Relaxed point defects in TiFeGe2 (Pbam)

Each is one defect in a periodic cell, named by the atoms that it adds and removes. Nearby atoms may have rearranged, and its site needn't be the most stable one. Unless it was free, the lattice is the bulk crystal's, which may come from another functional.

Mg in place of one Ti atom (Fe24Ge48MgTi23), relaxed in r2SCAN:
96
Lattice="8.9863 0 7.8423 0 -9.8085 -7.8423 17.9727 -19.6171 -15.6846" pbc="T T T"
Fe 17.225 -27.017 -21.594
Ge 17.642 -25.718 -19.609
Ti 23.984 -28.982 -17.598
Fe 21.729 -26.934 -17.618
Ti 19.497 -24.96 -17.577
Ti 16.45 -24.075 -17.574
Fe 14.229 -22.099 -17.618
Ge 25.682 -28.493 -15.684
Ti 23.986 -26.312 -15.684
Ge 21.231 -25.47 -15.684
Ge 18.326 -23.343 -15.684
Ti 16.461 -21.403 -15.684
Ge 13.834 -20.786 -15.684
Fe 22.47 -24.518 -13.768
Fe 17.967 -19.622 -13.765
Ti 14.998 -19.173 -13.77
Fe 18.712 -22.045 -13.736
Fe 8.243 -17.197 -13.749
Ge 20.926 -22.716 -13.026
Ge 16.433 -21.425 -13.023
Ge 10.53 -17.812 -13.032
Ge 15.021 -16.511 -13.028
Ge 23.7 -23.635 -11.765
Ge 22.799 -20.812 -11.764
Ge 19.205 -20.499 -11.765
Ge 16.752 -18.732 -11.762
Ge 13.149 -18.422 -11.766
Ge 8.658 -15.911 -11.758
Ge 12.253 -15.59 -11.765
Ge 20.93 -22.713 -10.497
Ge 25.419 -21.425 -10.503
Ge 19.516 -17.811 -10.493
Ge 15.028 -16.511 -10.5
Fe 17.974 -19.617 -9.763
Fe 17.229 -17.197 -9.776
Fe 12.752 -17.125 -9.785
Fe 13.489 -14.709 -9.77
Fe 5.234 -12.289 -9.776
Fe 9.732 -12.226 -9.773
Ti 20.941 -20.059 -9.729
Ti 15.013 -19.173 -9.741
Ti 10.522 -15.141 -9.728
Ti 7.461 -14.264 -9.73
Ge 16.741 -18.67 -7.842
Ge 22.12 -18.44 -7.841
Ti 19.491 -17.823 -7.841
Ti 14.998 -16.499 -7.841
Ge 17.626 -15.885 -7.841
Ge 12.279 -15.633 -7.841
Ge 14.711 -13.764 -7.841
Ge 9.34 -13.537 -7.841
Ti 11.964 -12.903 -7.841
Ti 7.473 -11.595 -7.841
Ge 4.843 -10.98 -7.841
Ge 10.217 -10.748 -7.842
Ti 11.955 -10.25 -5.954
Fe 21.729 -17.125 -5.908
Ti 19.498 -15.152 -5.949
Fe 13.49 -14.709 -5.912
Ti 16.451 -14.267 -5.95
Fe 14.229 -12.29 -5.907
Fe 9.733 -12.225 -5.909
Fe 8.988 -9.809 -5.92
Ti 6.027 -9.365 -5.942
Ge 11.944 -12.904 -5.186
Ge 7.448 -11.613 -5.189
Ge 1.544 -8.001 -5.151
Ge 6.042 -6.702 -5.182
Ge 14.713 -13.826 -3.918
Ge 18.311 -13.524 -3.91
Ge 13.812 -11.003 -3.919
Ge 10.219 -10.69 -3.918
Ge 7.766 -8.924 -3.92
Ge 4.164 -8.614 -3.916
Ge 3.267 -5.782 -3.917
Ge 11.94 -12.907 -2.657
Ge 16.434 -11.612 -2.652
Ge 10.53 -8.001 -2.691
Ge 6.035 -6.702 -2.655
Ti 11.962 -10.26 -1.881
Fe 8.98 -9.814 -1.917
Fe 8.238 -7.4 -1.931
Fe 4.497 -4.901 -1.916
Ge 13.167 -8.622 0.001
Mg 10.496 -8.029 0.001
Ge 8.611 -6.062 0.001
Ge 5.729 -3.952 0.001
Ti 2.989 -3.131 0.001
Ge 1.224 -0.992 0.001
Fe 12.752 -7.317 1.945
Ti 10.521 -5.332 1.888
Ti 7.461 -4.456 1.889
Fe 5.235 -2.481 1.936
Ti 2.976 -0.452 1.884
Ge 9.323 -3.715 3.912
Fe 9.725 -2.428 5.896

Mg in place of one Fe atom (Fe23Ge48MgTi24, net moment 3.3 μB), relaxed in r2SCAN:
96
Lattice="8.9863 0 7.8423 0 -9.8085 -7.8423 17.9727 -19.6171 -15.6846" pbc="T T T"
Ge 17.654 -25.692 -19.599
Ti 23.971 -28.974 -17.601
Fe 21.716 -26.941 -17.62
Ti 19.5 -24.97 -17.585
Ti 16.451 -24.065 -17.571
Fe 14.218 -22.103 -17.624
Ge 25.671 -28.41 -15.706
Ti 23.969 -26.286 -15.693
Ge 21.227 -25.475 -15.686
Ge 18.328 -23.347 -15.688
Ti 16.45 -21.399 -15.689
Ge 13.833 -20.789 -15.685
Fe 22.468 -24.52 -13.772
Ti 14.994 -19.179 -13.787
Fe 8.244 -17.21 -13.751
Fe 26.201 -26.945 -13.736
Fe 18.737 -22.093 -13.737
Mg 17.975 -19.616 -13.728
Ge 20.938 -22.739 -13.031
Ge 16.393 -21.527 -13.029
Ge 10.532 -17.817 -13.028
Ge 15.012 -16.492 -13.032
Ge 23.701 -23.639 -11.763
Ge 22.8 -20.808 -11.765
Ge 13.152 -18.423 -11.765
Ge 8.669 -15.921 -11.771
Ge 12.251 -15.592 -11.763
Ge 19.33 -20.636 -11.687
Ge 16.618 -18.594 -11.687
Ge 20.929 -22.728 -10.491
Ge 25.419 -21.413 -10.492
Ge 19.512 -17.838 -10.521
Ge 15.022 -16.502 -10.491
Fe 17.975 -19.615 -9.812
Fe 17.238 -17.178 -9.768
Fe 12.746 -17.129 -9.782
Fe 13.482 -14.711 -9.754
Fe 5.248 -12.292 -9.777
Fe 9.727 -12.245 -9.767
Ti 20.967 -20.061 -9.7
Ti 10.513 -15.167 -9.729
Ti 7.464 -14.262 -9.742
Ge 16.757 -18.676 -7.853
Ge 10.207 -10.747 -7.853
Ge 22.124 -18.433 -7.835
Ti 19.491 -17.827 -7.849
Ti 15 -16.506 -7.837
Ge 17.631 -15.888 -7.838
Ge 12.25 -15.659 -7.84
Ge 14.715 -13.763 -7.84
Ge 9.334 -13.535 -7.837
Ti 11.966 -12.916 -7.837
Ti 7.471 -11.597 -7.849
Ge 4.838 -10.989 -7.835
Ti 19.497 -15.174 -5.951
Ti 16.455 -14.297 -5.958
Ti 11.946 -10.248 -5.958
Ti 6.031 -9.367 -5.957
Fe 21.724 -17.129 -5.9
Fe 13.483 -14.711 -5.921
Fe 14.193 -12.303 -5.912
Fe 9.735 -12.213 -5.909
Ti 2.983 -10.242 -5.942
Fe 8.989 -9.807 -5.919
Ge 11.934 -12.904 -5.183
Ge 7.447 -11.606 -5.186
Ge 1.585 -7.897 -5.188
Ge 6.045 -6.71 -5.183
Ge 14.71 -13.833 -3.928
Ge 18.296 -13.539 -3.914
Ge 13.789 -11.011 -3.923
Ge 10.207 -10.68 -3.914
Ge 7.77 -8.935 -3.914
Ge 4.186 -8.604 -3.923
Ge 3.268 -5.782 -3.928
Ge 11.943 -12.914 -2.659
Ge 16.438 -11.584 -2.678
Ge 10.533 -8.011 -2.651
Ge 6.035 -6.7 -2.659
Ti 11.979 -10.257 -1.917
Fe 8.989 -9.807 -1.877
Ti 14.983 -9.362 -1.858
Fe 8.245 -7.377 -1.947
Fe 4.495 -4.903 -1.917
Ge 13.133 -8.633 0
Ti 10.516 -8.023 -0.005
Ge 8.636 -6.075 -0.004
Ge 5.737 -3.948 -0.002
Ti 2.994 -3.138 -0.008
Ge 1.294 -1.014 -0.022
Fe 12.772 -7.31 1.931
Ti 10.509 -5.317 1.883
Ti 7.467 -4.44 1.89
Fe 5.24 -2.486 1.942
Ge 9.307 -3.692 3.913
Fe 9.733 -2.431 5.895

Mg in place of one Ge atom (Fe24Ge47MgTi24), relaxed in r2SCAN:
96
Lattice="8.9863 0 7.8423 0 -9.8085 -7.8423 17.9727 -19.6171 -15.6846" pbc="T T T"
Fe 17.232 -26.997 -21.585
Ge 17.656 -25.636 -19.606
Fe 21.71 -26.944 -17.626
Fe 14.249 -22.106 -17.62
Ti 19.495 -25.008 -17.489
Ti 16.426 -24.112 -17.481
Ge 25.727 -28.472 -15.674
Ti 23.987 -26.311 -15.69
Ge 21.259 -25.468 -15.664
Ge 18.317 -23.354 -15.654
Ti 16.457 -21.404 -15.654
Ge 13.826 -20.795 -15.685
Fe 22.485 -24.513 -13.75
Ti 11.954 -20.054 -13.807
Ti 14.996 -19.172 -13.793
Fe 18.711 -22.03 -13.727
Fe 17.954 -19.615 -13.748
Fe 8.235 -17.206 -13.738
Ge 20.939 -22.712 -13.019
Ge 16.403 -21.424 -13.019
Ge 10.535 -17.808 -13.024
Ge 15.03 -16.515 -13.031
Ge 23.785 -23.653 -11.763
Ge 22.872 -20.811 -11.763
Ge 19.198 -20.495 -11.763
Ge 16.729 -18.717 -11.763
Ge 13.176 -18.418 -11.763
Ge 8.633 -15.906 -11.763
Ge 12.262 -15.594 -11.763
Ge 20.939 -22.712 -10.508
Ge 25.481 -21.478 -10.465
Ge 19.501 -17.816 -10.5
Ge 15.03 -16.515 -10.496
Ti 20.964 -20.055 -9.761
Fe 17.954 -19.615 -9.779
Fe 17.232 -17.188 -9.785
Fe 12.748 -17.133 -9.781
Fe 13.498 -14.704 -9.777
Fe 5.191 -12.302 -9.789
Ti 14.996 -19.172 -9.734
Ti 24.013 -19.196 -9.735
Ti 10.522 -15.156 -9.745
Ti 7.446 -14.273 -9.748
Ge 16.741 -18.664 -7.853
Ge 12.273 -15.66 -7.863
Ge 9.33 -13.545 -7.872
Ti 11.959 -12.917 -7.874
Ti 7.471 -11.596 -7.873
Ge 10.237 -10.716 -7.894
Ge 22.126 -18.441 -7.848
Ti 19.501 -17.813 -7.84
Ti 15 -16.502 -7.837
Ge 17.622 -15.899 -7.814
Ge 14.685 -13.762 -7.818
Ge 4.84 -10.987 -7.842
Fe 9.762 -12.132 -6.033
Fe 21.734 -17.133 -5.904
Ti 19.509 -15.156 -5.94
Fe 13.455 -14.724 -5.911
Ti 16.432 -14.273 -5.937
Fe 14.178 -12.302 -5.895
Fe 8.998 -9.786 -5.944
Ti 6.04 -9.388 -5.949
Ge 11.863 -12.945 -5.218
Ge 7.509 -11.67 -5.22
Ge 1.528 -8.007 -5.185
Ge 6.02 -6.722 -5.182
Ge 14.678 -13.841 -3.921
Ge 18.315 -13.539 -3.921
Ge 13.721 -11.037 -3.921
Ge 10.204 -10.736 -3.921
Ge 7.779 -8.97 -3.921
Ge 4.146 -8.633 -3.921
Ge 3.18 -5.779 -3.921
Ge 16.403 -11.616 -2.665
Ge 10.535 -8 -2.661
Ge 6.02 -6.722 -2.66
Ge 11.863 -12.945 -2.625
Fe 18.711 -12.222 -1.958
Ti 11.954 -10.246 -1.878
Fe 8.998 -9.786 -1.899
Fe 8.235 -7.398 -1.947
Fe 4.469 -4.916 -1.932
Fe 0.776 -2.324 -1.809
Ge 13.139 -8.632 0.006
Ti 10.515 -8.004 -0.002
Ge 8.636 -6.091 -0.028
Ge 5.699 -3.953 -0.024
Ti 2.972 -3.109 0.032
Ge 1.25 -0.908 0.052
Ti 10.509 -5.391 1.804
Ti 7.44 -4.495 1.797
Fe 12.723 -7.327 1.941
Fe 5.263 -2.489 1.935
Ti 2.992 -0.438 1.919
Mg 9.357 -3.577 3.921
